Relaxed surfaces of Li5GaGe2O8 (Pc)

Miller indices refer to the conventional cell with roughly a = 5.0 Å, b = 6.4 Å, c = 10.8 Å, beta = 90.2°. A slab's termination, or an adsorbate's site, needn't be the most stable one. Unless it was free, the lattice is the bulk crystal's, which may come from another functional.

A (012) slab (6 Ga, 12 Ge, 30 Li and 48 O atoms), relaxed in r2SCAN with the first 32 atoms held:
96
Lattice="4.9628 0 0 -0.0003 16.5838 0 0 0 25.7381" pbc="T T F"
Li 0.004 0.881 11.12
Li 0.003 9.209 11.151
O 1.938 0.79 11.263
O 1.938 9.083 11.264
Li 2.486 10.933 11.504
Li 2.436 2.605 11.553
O 4.428 2.813 11.619
O 4.418 10.982 11.612
Ga 4.938 14.469 12.138
Li -0.001 6.234 12.245
O 1.927 6.368 12.245
O 1.828 14.643 12.215
Ge 2.422 7.996 12.507
O 4.218 16.123 12.536
Ge 2.422 16.325 12.538
O 4.218 8.031 12.706
Ge 0.079 11.541 13.114
O 1.8 3.297 13.182
Ge 0.08 3.386 13.23
O 1.8 11.603 13.194
O 4.427 13.224 13.416
O 4.418 4.96 13.537
Li 2.486 5.074 13.567
Li 2.435 13.323 13.611
O 1.927 0.265 14.102
O 1.828 8.589 14.114
Li 0 0.287 14.234
Ga 4.939 8.694 14.273
Li 2.441 2.071 14.494
O 4.448 2.229 14.494
O 4.448 10.483 14.462
Li 2.44 10.509 14.618
O 1.911 12.527 7.048
Li 0.034 4.482 7.104
Li 0.066 12.813 7.057
O 1.888 4.32 7.216
Li 2.546 6.022 7.504
O 4.398 6.225 7.499
Li 2.479 14.335 7.506
O 4.306 14.346 7.663
O 1.865 9.815 8.134
O 1.853 1.567 8.21
Li 0.01 1.387 8.282
O 4.226 11.296 8.283
Ge 2.42 11.55 8.336
Ge 2.38 3.172 8.392
Ga 0.114 9.738 8.417
O 4.194 3.225 8.591
Ge 0.086 6.69 9.001
O 1.802 6.816 9.086
O 1.742 15.033 9.084
Ge 0.006 15.093 9.065
Li 2.452 0.218 9.417
O 4.417 8.394 9.391
O 4.384 0.093 9.474
Li 2.47 8.488 9.527
O 1.942 11.988 9.939
O 1.824 3.796 10.04
Li 4.961 12.154 10.15
Ga 4.937 3.855 10.161
Li 2.446 13.854 10.348
O 4.453 5.662 10.362
Li 2.432 5.666 10.524
O 4.433 13.965 10.465
Li 0.045 14.034 15.089
Li 4.938 5.764 15.22
O 1.918 5.594 15.383
O 1.946 13.902 15.411
Li 2.495 15.772 15.576
Li 2.41 7.431 15.694
O 4.403 7.644 15.666
O 4.47 15.741 15.773
Ga 4.945 2.787 16.197
O 1.829 2.863 16.301
Li 0.011 10.917 16.377
O 1.925 11.153 16.368
Ge 2.457 12.75 16.582
O 4.201 4.376 16.667
Ge 2.405 4.577 16.679
O 4.249 12.779 16.757
Ge 0.07 16.491 17.222
O 1.706 8.089 17.339
O 4.373 1.512 17.443
Ge 4.922 8.128 17.401
O 1.793 16.491 17.413
Li 2.514 9.735 17.529
Li 2.497 1.627 17.552
O 4.343 9.745 17.602
Ga 0.141 13.788 17.941
O 1.881 13.457 18.184
O 1.868 4.953 18.256
Li 0.024 5.259 18.291
O 4.277 6.91 18.429
Li 2.445 6.786 18.506
Li 2.558 15.267 18.546
O 4.443 15.343 18.548

A (010) slab (4 Ga, 8 Ge, 20 Li and 32 O atoms), relaxed in r2SCAN:
64
Lattice="4.9628 0 0 -0.0003 10.7274 0 0 0 26.8986" pbc="T T F"
O 1.851 0.867 6.998
Li 2.595 9.884 7.193
O 4.475 9.903 7.278
Ge 0.278 0.711 7.549
O 4.429 1.823 8.518
Li 2.527 1.912 8.619
O 4.334 7.093 8.678
Ga 4.92 8.727 8.738
Li 0.045 3.629 8.76
O 1.832 9 8.79
O 1.888 3.634 8.886
Li 2.513 7.08 8.884
O 1.902 0.786 10.148
O 4.229 9.814 10.149
Li 4.94 0.959 10.339
Ge 2.395 4.48 10.281
O 1.891 6.121 10.35
Li 4.913 6.287 10.282
Ge 2.432 9.866 10.276
O 4.192 4.327 10.423
O 1.911 9.031 11.686
Li 2.402 1.737 11.812
O 1.809 3.639 11.79
Li 4.942 8.926 11.814
Ga 4.92 3.598 11.95
Li 2.461 7.161 11.875
O 4.4 1.811 12.043
O 4.394 7.12 11.983
Li 2.419 9.873 13.341
O 1.775 0.943 13.397
O 4.425 4.61 13.433
Ge 0.055 6.323 13.369
Ge 0.055 0.959 13.53
O 1.775 6.306 13.502
O 4.425 9.974 13.465
Li 2.419 4.51 13.558
O 4.395 1.756 14.916
O 4.4 7.174 14.856
Ga 4.92 8.961 14.949
Li 2.461 1.798 15.023
Li 4.942 3.563 15.084
Li 2.402 7.101 15.087
O 1.809 9.003 15.109
O 1.911 3.668 15.212
O 1.891 0.757 16.549
O 4.192 9.691 16.476
Li 4.913 0.923 16.617
Ge 2.432 4.502 16.623
Li 4.94 6.322 16.56
Ge 2.395 9.844 16.618
O 4.229 4.45 16.75
O 1.902 6.15 16.75
Li 2.513 1.717 18.015
O 1.888 8.998 18.012
O 1.832 3.637 18.108
Li 0.045 8.993 18.139
O 4.335 1.73 18.22
Ga 4.92 3.364 18.16
Li 2.527 7.276 18.28
O 4.429 7.187 18.38
Ge 0.278 6.074 19.349
O 4.475 4.54 19.62
Li 2.595 4.52 19.706
O 1.85 6.231 19.9

A (013) slab (8 Ga, 16 Ge, 40 Li and 64 O atoms), relaxed in r2SCAN with the first 64 atoms held:
128
Lattice="4.9628 0 0 -0.0003 21.7935 0 0 0 28.1404" pbc="T T F"
O 1.828 11.549 11.636
O 4.448 13.474 11.623
Ga 4.939 0.664 11.704
O 1.828 0.849 11.747
Ge 2.422 2.562 11.749
O 1.8 6.176 11.714
Ge 0.08 6.272 11.744
Li 0.003 17.106 11.722
Li 2.486 18.866 11.745
O 4.218 2.364 11.785
O 4.418 7.875 11.751
Li 2.486 7.993 11.759
Ga 4.939 11.682 11.773
Li 2.44 13.529 11.771
O 4.418 18.933 11.842
O 1.938 17.003 11.857
O 1.927 3.37 13.187
Li 2.441 5.218 13.233
O 4.448 5.373 13.203
Ge 0.079 19.765 13.213
O 4.427 21.474 13.194
Li 0 3.417 13.313
Li 0.004 8.92 13.255
O 1.927 14.521 13.33
Ge 2.422 16.169 13.282
O 1.8 19.841 13.279
O 1.938 8.858 13.413
Li 2.436 10.695 13.357
O 4.428 10.912 13.383
Li -0.001 14.389 13.355
Li 2.435 21.609 13.367
O 4.218 16.241 13.47
O 1.828 17.053 14.748
O 4.448 18.979 14.735
Li 0.004 0.817 14.835
Ga 4.939 6.168 14.817
O 1.8 11.681 14.827
Li 2.486 2.577 14.858
O 1.828 6.354 14.86
O 4.218 7.868 14.897
Ge 2.422 8.067 14.862
Ge 0.08 11.777 14.857
O 4.418 13.38 14.863
Li 2.486 13.498 14.872
Ga 4.939 17.186 14.885
Li 2.44 19.033 14.883
O 1.938 0.714 14.97
O 4.418 2.644 14.955
Ge 0.08 3.476 16.325
O 4.428 5.185 16.306
O 1.927 8.874 16.3
Li 2.441 10.722 16.345
O 4.448 10.877 16.316
O 1.801 3.552 16.392
Li 0 8.921 16.425
Li 0.004 14.425 16.368
O 1.927 20.025 16.443
Ge 2.422 21.673 16.394
Li 2.436 5.319 16.479
O 1.938 14.362 16.525
Li 2.436 16.199 16.469
O 4.428 16.416 16.495
Li -0.001 19.893 16.468
O 4.218 21.745 16.583
Li 0.069 19.868 7.016
O 1.909 19.57 7.058
Li 2.477 21.436 7.172
O 4.298 21.466 7.344
O 4.226 18.605 8.504
Ge 2.423 18.87 8.511
O 1.733 0.656 8.561
Ge 4.951 0.718 8.553
Li 0.046 11.705 8.637
O 1.87 17.119 8.648
O 4.349 2.323 8.686
Li 2.55 13.293 8.738
O 4.401 13.487 8.706
Li 2.5 2.366 8.773
O 1.901 11.564 8.769
Ga 0.12 17.113 8.937
Li 4.962 3.547 10.018
O 1.943 19.594 10.004
Ge 2.399 10.649 10.131
Ge 0.088 14.235 10.087
Li 2.442 21.53 10.055
O 1.804 14.363 10.157
O 4.422 15.973 10.154
Li 0.002 19.822 10.18
O 4.443 21.637 10.152
O 1.935 3.343 10.301
Li 2.55 5.164 10.345
Li 0.038 8.876 10.317
O 1.885 9.038 10.27
O 4.209 10.762 10.342
Li 2.473 16.099 10.254
O 4.387 5.297 10.471
Li 0.126 6.289 17.693
Ga 0.073 0.964 17.8
Ga 0.003 11.797 17.845
Li 2.546 18.849 17.816
O 1.86 0.805 17.88
O 4.436 2.7 17.901
O 4.386 18.9 17.919
Li 2.431 2.728 18.013
Li 2.412 8.102 18.039
O 1.842 11.872 17.957
O 4.223 13.435 18.03
Ge 2.426 13.639 17.999
O 1.746 17.186 17.992
O 1.976 6.202 18.092
Ge 4.961 17.274 18.056
O 4.611 7.935 18.574
O 4.334 10.814 19.316
O 4.326 16.292 19.329
Li 2.494 16.169 19.389
Ge 2.366 5.308 19.531
Li 2.488 11.033 19.503
O 1.903 14.278 19.491
Li 0.063 14.646 19.459
Li 0.015 3.589 19.555
O 1.851 3.685 19.579
Ge 0.082 9.285 19.677
O 4.14 5.297 19.802
O 1.806 9.322 19.773
Ga 0.005 6.815 20.286
O 1.713 6.421 20.803
Li 2.498 8.206 21.114
O 4.413 8.377 21.117

A (110) slab (6 Ga, 12 Ge, 30 Li and 48 O atoms), relaxed in r2SCAN with the first 36 atoms held:
96
Lattice="8.0384 0 0 -0.0002 10.7274 0 0 0 25.7431" pbc="T T F"
Li 3.393 0.868 10.825
Li 7.478 4.429 10.934
Li 3.543 6.232 10.944
Li 7.441 9.793 10.905
O 5.179 1.725 11.449
O 1.076 3.634 11.522
O 5.143 7.102 11.546
O 1.148 8.923 11.59
Li 0.633 1.824 11.866
Li 4.722 3.644 11.863
Ga 0.736 7.143 11.917
Li 4.694 8.946 11.905
O 6.266 4.597 12.442
O 2.209 6.13 12.449
O 6.265 9.961 12.441
O 2.248 0.766 12.479
Ge 5.986 0.884 12.837
Ge 5.947 6.248 12.807
Ge 1.791 4.417 12.876
Ge 1.932 9.781 12.987
O 7.401 1.738 13.318
O 3.334 3.56 13.305
O 7.488 7.089 13.261
O 3.417 8.998 13.359
Ga 3.115 1.779 13.783
Li 7.16 3.583 13.84
Li 7.194 9.008 13.803
Li 3.188 7.188 13.871
O 4.754 1.013 14.154
O 0.806 4.438 14.291
O 4.96 6.376 14.316
O 0.792 9.802 14.279
Li 0.329 0.868 14.729
Li 4.414 4.429 14.838
Li 0.479 6.232 14.848
Li 4.377 9.793 14.809
Li 6.192 7.159 7.293
Li 2.033 3.448 7.437
O 4.787 8.7 7.443
O 0.584 2.055 7.531
O 3.937 3.612 7.631
O 7.981 7.096 7.637
Li 7.687 3.53 8.015
Li 3.81 1.8 8.099
Li 0.057 8.921 8.057
O 1.337 10.068 8.542
O 5.289 0.765 8.637
O 1.096 4.583 8.565
O 5.072 6.194 8.583
Ga 3.85 7.618 8.618
Ge 1.067 1.016 8.819
Ge 0.796 6.239 8.845
Ge 5.284 9.758 8.823
Ge 4.675 4.443 8.934
O 6.261 3.601 9.319
O 2.286 7.129 9.338
O 6.729 9.026 9.388
O 2.529 1.729 9.486
Ga 6.213 1.823 9.872
Li 2.066 9.086 9.885
O 3.997 9.157 9.911
Li 2.152 3.571 10
Li 6.297 7.216 10.041
O 7.851 1.094 10.206
O 3.796 4.466 10.418
O 7.967 6.373 10.437
O 2.076 1.642 15.309
O 5.988 3.622 15.376
O 2.075 7.055 15.398
O 6.066 8.942 15.508
Li 1.887 3.766 15.714
Li 1.521 8.848 15.749
Li 5.535 1.803 15.788
Ga 5.678 7.123 15.862
O 7.211 0.79 16.317
O 3.353 4.75 16.481
O 7.04 6.002 16.552
Ge 6.92 4.221 16.692
O 2.943 9.88 16.682
Ge 2.668 0.863 16.849
Ge 2.859 6.403 16.843
O 0.522 3.636 16.872
Ge 6.866 9.839 16.906
O 4.418 7.264 17.129
O 4.111 1.744 17.175
O 0.183 8.842 17.211
Ga 8.008 2.007 17.542
Li 4.231 3.527 17.535
Li 0.184 7.026 17.705
Li 4.335 9.051 17.675
O 6.418 3.046 18.044
O 1.431 1.11 18.103
Li 1.752 8.837 18.123
O 1.934 6.915 18.207
O 5.755 10.104 18.189
Li 5.358 1.18 18.365
